Relaxed surfaces of NiSe (R3m)

Miller indices refer to the conventional cell with roughly a = 9.9 Å, c = 3.3 Å. A slab's termination, or an adsorbate's site, needn't be the most stable one. Unless it was free, the lattice is the bulk crystal's, which may come from another functional.

A (10-10) slab (24 Ni and 24 Se atoms, net moment 0.1 μB), relaxed in r2SCAN with the first 24 atoms held:
48
Lattice="6.6757 0 0 -3.3236 9.9958 0 0 0 23.8575" pbc="T T F"
Se -0.009 3.302 9.924
Se 3.329 3.302 9.924
Se -0.008 6.69 9.924
Se 3.329 6.69 9.924
Se -1.116 9.994 9.875
Se 2.222 9.994 9.875
Ni 1.597 4.996 10.417
Ni 4.934 4.996 10.417
Ni 0.467 1.269 11.097
Ni 3.805 1.269 11.097
Ni -2.849 8.72 11.096
Ni 0.489 8.72 11.096
Se 2.207 1.692 12.809
Se 5.545 1.692 12.809
Se 1.099 4.996 12.76
Se 4.437 4.996 12.76
Se -1.117 8.299 12.809
Se 2.221 8.299 12.809
Ni -2.849 9.993 13.302
Ni 0.489 9.993 13.302
Ni -0.633 3.721 13.981
Ni 2.704 3.721 13.981
Ni -0.641 6.266 13.982
Ni 2.697 6.266 13.982
Se -0.145 4.997 6.984
Se 3.195 4.998 6.986
Se 1.327 1.589 7.09
Se 4.664 1.589 7.088
Se -1.998 8.407 7.093
Se 1.34 8.406 7.091
Ni 2.964 0 7.581
Ni 6.3 0 7.581
Ni 1.558 3.717 8.206
Ni 4.895 3.716 8.207
Ni -1.778 6.277 8.208
Ni 1.559 6.276 8.207
Ni 2.123 1.364 15.112
Ni 6.082 1.386 15.134
Ni -0.579 8.603 15.135
Ni 2.132 8.626 15.113
Ni 0.933 4.995 15.715
Ni 4.27 4.995 15.672
Se 4.089 0.327 15.906
Se -2.572 9.663 15.902
Se 2.565 3.398 16.244
Se 2.566 6.593 16.246
Se -0.734 3.411 16.259
Se -0.733 6.579 16.26

A (11-20) slab (18 Ni and 18 Se atoms), relaxed in r2SCAN:
36
Lattice="5.8756 0 0 1.2587 6.5559 0 0 0 27.3642" pbc="T T F"
Se 1.471 3.117 6.887
Se 2.1 6.395 6.887
Ni 5.527 1.804 7.524
Ni 6.157 5.082 7.524
Se 3.962 0.448 8.537
Se 4.591 3.726 8.537
Ni 1.74 1.265 8.671
Ni 2.37 4.543 8.671
Ni 5.479 1.662 9.999
Ni 6.109 4.94 9.999
Se 1.621 3.036 10.366
Se 2.251 6.314 10.366
Se 4.209 1.364 11.991
Se 4.838 4.642 11.991
Ni 2.834 3.261 12.414
Ni 3.463 6.539 12.414
Se 1.331 1.923 13.684
Ni 4.989 2.847 13.683
Se 1.961 5.201 13.684
Ni 5.618 6.125 13.683
Ni 2.833 3.264 14.955
Ni 3.462 6.542 14.955
Se 4.205 1.361 15.374
Se 4.834 4.639 15.374
Se 1.616 3.017 16.997
Se 2.245 6.295 16.997
Ni 5.473 1.629 17.365
Ni 6.102 4.907 17.365
Ni 1.732 1.244 18.69
Ni 2.362 4.522 18.69
Se 3.956 0.431 18.832
Se 4.585 3.709 18.832
Ni 5.522 1.791 19.84
Ni 6.151 5.069 19.84
Se 1.466 3.102 20.475
Se 2.096 6.38 20.475

A (12-32) slab (42 Ni and 42 Se atoms), relaxed in r2SCAN with the first 30 atoms held:
84
Lattice="10.5429 0 0 -1.4207 12.2905 0 0 0 24.351" pbc="T T F"
Se 8.112 2.546 10.436
Se 7.402 8.691 10.436
Ni -0.349 3.706 10.676
Ni -1.059 9.851 10.676
Ni 0.858 5.917 11.054
Ni 0.148 12.062 11.054
Ni 8.219 0.371 11.396
Se 1.411 2.134 11.418
Se 4.899 2.175 11.447
Ni 7.509 6.517 11.396
Se 0.7 8.279 11.418
Se 4.189 8.321 11.447
Se 3.016 5.074 11.922
Se 2.306 11.219 11.922
Ni 5.809 0.089 12.161
Ni 5.098 6.234 12.161
Ni 7.016 2.3 12.54
Ni 6.305 8.445 12.54
Ni 3.123 2.9 12.881
Se -0.197 4.704 12.933
Se 6.858 4.663 12.904
Ni 2.413 9.045 12.881
Se -0.907 10.849 12.933
Se 6.147 10.808 12.904
Se 9.173 1.457 13.407
Se 8.463 7.602 13.407
Ni 0.713 2.618 13.647
Ni 0.002 8.763 13.647
Ni 1.92 4.828 14.026
Ni 1.209 10.973 14.026
Se 8.933 0.423 7.218
Se 8.223 6.568 7.218
Se 7.214 3.34 7.46
Se 6.504 9.485 7.46
Ni 9.024 4.637 8.096
Ni 8.314 10.782 8.096
Ni 0.338 0.79 8.337
Ni -0.372 6.935 8.337
Se 0.325 3.131 8.405
Se -0.385 9.277 8.405
Se 3.824 3.114 8.511
Se 3.113 9.26 8.511
Ni 7.305 1.354 8.557
Ni 6.595 7.5 8.557
Se 2.616 0.024 8.891
Se 1.906 6.169 8.891
Ni 4.616 1.156 9.319
Ni 3.906 7.301 9.319
Ni 5.935 3.319 9.461
Ni 5.225 9.464 9.461
Se 5.681 5.718 9.795
Se 4.97 11.863 9.795
Ni 2.067 3.963 9.852
Ni 1.357 10.109 9.852
Se 9.304 5.755 10.122
Se 8.594 11.9 10.122
Se 2.371 1.046 14.3
Ni 8.484 5.468 14.334
Se 1.661 7.191 14.3
Ni 7.774 11.614 14.334
Se 5.948 1.301 14.516
Se 5.238 7.446 14.516
Ni 6.105 5.333 15.028
Ni 5.394 11.478 15.028
Se 3.997 4.327 15.35
Se 3.287 10.472 15.35
Ni 8.061 1.622 15.445
Ni 7.35 7.767 15.445
Ni 3.951 2.001 15.62
Ni 3.241 8.146 15.62
Se 0.849 3.818 15.945
Se 0.138 9.964 15.945
Se 7.864 3.982 16.02
Se 7.153 10.127 16.02
Ni 2.25 5.702 16.239
Ni 1.539 11.847 16.239
Ni 1.3 1.556 16.31
Ni 0.59 7.701 16.31
Ni 9.764 5.285 16.4
Ni 9.053 11.43 16.4
Se 9.666 1.095 17.035
Se 8.956 7.24 17.035
Se 3.205 1.278 17.651
Se 2.495 7.423 17.651

A (10-11) slab (24 Ni and 24 Se atoms, net moment 0.9 μB), relaxed in r2SCAN with the first 18 atoms held:
48
Lattice="5.8756 0 0 -0.6291 10.515 0 0 0 25.3922" pbc="T T F"
Ni 2.202 3.517 10.99
Ni 4.368 4.857 10.99
Ni 4.826 8.775 10.99
Ni 1.116 10.115 10.99
Ni 5.454 0.681 11.773
Ni 2.202 5.939 11.773
Se 4.212 2.69 12.17
Se 0.959 7.947 12.17
Se 1.587 0.653 13.222
Se 1.33 4.129 13.222
Se 4.211 5.911 13.222
Se 3.953 9.386 13.222
Ni 2.832 2.5 14.106
Ni 4.998 3.84 14.106
Ni -0.421 7.757 14.106
Ni 1.745 9.097 14.106
Ni 2.831 4.922 14.889
Ni -0.421 10.179 14.889
Se 3.385 0.549 7.069
Se 0.626 2.473 7.068
Se 0.132 5.806 7.073
Se 3.245 7.735 7.074
Ni 1.322 0.574 8.1
Ni 1.518 4.331 8.1
Ni 3.944 5.834 8.1
Ni 4.144 9.593 8.103
Ni 4.885 1.604 8.57
Ni 1.631 6.864 8.574
Se 3.619 3.651 8.952
Se 0.368 8.908 8.956
Se 0.918 1.663 10.174
Se 0.723 5.177 10.173
Se 3.546 6.92 10.175
Se 3.348 10.439 10.175
Se 4.8 1.714 15.128
Se 1.565 6.991 15.114
Se 4.566 5.308 16.537
Se 1.761 3.577 16.575
Se 1.804 0.083 16.734
Ni -0.026 7.206 16.712
Ni 2.061 8.502 16.723
Se 4.318 8.901 16.686
Ni 3.254 1.857 16.83
Ni 5.385 3.173 16.812
Ni 5.473 0.596 17.125
Ni 2.711 5.198 17.855
Se 1.531 7.018 18.423
Se 4.649 1.994 18.647
